Relaxed surfaces of LiSn2Te3 (P-3m1)

Miller indices refer to the conventional cell with roughly a = 4.3 Å, c = 10.6 Å. A slab's termination, or an adsorbate's site, needn't be the most stable one. Unless it was free, the lattice is the bulk crystal's, which may come from another functional.

A (10-12) slab (5 Li, 10 Sn and 15 Te atoms), relaxed in r2SCAN+rVV10:
30
Lattice="4.2877 0 0 0 13.1178 0 0 0 26.6743" pbc="T T F"
Te 0 4.572 7.078
Te 0 13.111 7.149
Sn 2.144 2.314 7.23
Te 0 9.011 7.19
Li 2.144 11.12 7.343
Sn 2.144 6.935 7.411
Sn 0 0.044 10.126
Li 0 8.95 10.052
Te 2.144 2.347 10.169
Sn 0 4.662 10.215
Te 2.144 6.847 10.335
Te 2.144 11.001 10.295
Te 0 0.252 13.337
Te 0 4.703 13.347
Li 2.144 6.811 13.337
Te 0 8.919 13.328
Sn 2.144 11.075 13.269
Sn 2.144 2.548 13.405
Te 2.144 6.775 16.339
Te 2.144 2.622 16.379
Sn 0 0.46 16.549
Sn 0 8.96 16.459
Te 2.144 11.275 16.505
Li 0 4.672 16.622
Li 2.144 2.503 19.331
Sn 2.144 6.687 19.263
Sn 2.144 11.308 19.444
Te 0 0.512 19.525
Te 0 4.611 19.484
Te 0 9.05 19.597

A (10-13) slab (10 Li, 20 Sn and 30 Te atoms), relaxed in r2SCAN+rVV10 with the first 22 atoms held:
60
Lattice="4.2877 0 0 0 31.0494 0 0 0 27.2115" pbc="T T F"
Sn 2.144 6.002 11.546
Sn 0 21.527 11.546
Te 0 8.136 11.967
Te 2.144 23.66 11.967
Li 2.144 10.196 12.313
Li 0 25.721 12.313
Te 0 12.256 12.658
Te 2.144 27.781 12.658
Sn 2.144 14.39 13.079
Sn 0 29.915 13.079
Te 2.144 1.101 13.606
Te 0 16.626 13.606
Sn 0 3.337 14.132
Sn 2.144 18.862 14.132
Te 2.144 5.471 14.554
Te 0 20.996 14.554
Li 0 7.531 14.899
Li 2.144 23.056 14.899
Te 2.144 9.592 15.244
Te 0 25.116 15.244
Sn 0 11.725 15.665
Sn 2.144 27.25 15.665
Te 2.144 2.192 7.401
Te 0 18.015 7.469
Li 0 0.575 7.61
Sn 0 4.441 8.107
Sn 2.144 19.897 8.195
Te 0 22.145 8.238
Te 2.144 6.606 8.365
Sn 0 8.816 9.137
Sn 2.144 24.188 9.14
Te 0 26.218 9.238
Te 2.144 10.867 9.412
Li 0 12.845 9.831
Li 2.144 28.319 9.906
Te 0 30.261 9.986
Te 2.144 14.86 10.079
Sn 2.144 1.468 10.371
Sn 0 17.002 10.401
Te 0 3.715 10.962
Te 2.144 19.294 11.009
Te 2.144 13.958 16.203
Te 0 29.537 16.25
Sn 2.144 0.734 16.841
Sn 0 16.25 16.811
Te 2.144 18.392 17.132
Te 0 2.991 17.225
Li 2.144 4.933 17.305
Li 0 20.407 17.381
Te 2.144 22.385 17.8
Te 0 7.034 17.973
Sn 2.144 9.064 18.072
Sn 0 24.436 18.074
Te 2.144 26.646 18.846
Te 0 11.107 18.973
Sn 2.144 13.355 19.016
Sn 0 28.811 19.104
Li 0 1.628 19.601
Te 0 15.237 19.743
Te 2.144 0.011 19.81

A (10-11) slab (8 Li, 16 Sn and 24 Te atoms), relaxed in r2SCAN+rVV10 with the first 18 atoms held:
48
Lattice="4.2877 0 0 0 22.8658 0 0 0 28.3277" pbc="T T F"
Sn 0 6.14 11.866
Sn 2.144 17.573 11.866
Te 2.144 3.907 12.408
Te 0 15.34 12.408
Sn 0 1.675 12.95
Sn 2.144 13.108 12.95
Te 0 11.014 13.54
Te 2.144 22.447 13.54
Li 2.144 9.021 14.164
Li 0 20.454 14.164
Te 0 7.027 14.788
Te 2.144 18.46 14.788
Sn 2.144 4.934 15.378
Sn 0 16.367 15.378
Te 0 2.701 15.92
Te 2.144 14.134 15.92
Sn 2.144 0.469 16.462
Sn 0 11.902 16.462
Te 2.144 20.802 7.567
Te 0 9.316 7.703
Li 0 22.415 7.714
Sn 0 18.822 8.469
Sn 2.144 7.579 8.567
Te 0 5.264 8.707
Te 2.144 16.565 8.803
Sn 2.144 3.23 9.555
Sn 0 14.483 9.566
Te 0 1.031 9.968
Te 2.144 12.282 10.135
Li 2.144 21.685 10.34
Li 0 10.305 10.389
Te 2.144 8.292 11.339
Te 0 19.704 11.26
Te 0 21.183 16.989
Te 2.144 9.771 17.067
Li 2.144 19.17 17.939
Li 0 7.789 17.988
Te 0 17.193 18.193
Te 2.144 5.578 18.359
Sn 0 3.379 18.772
Sn 2.144 14.992 18.761
Te 0 12.909 19.525
Te 2.144 1.345 19.621
Sn 0 21.896 19.761
Sn 2.144 10.652 19.858
Li 2.144 7.06 20.614
Te 2.144 20.158 20.625
Te 0 8.673 20.76
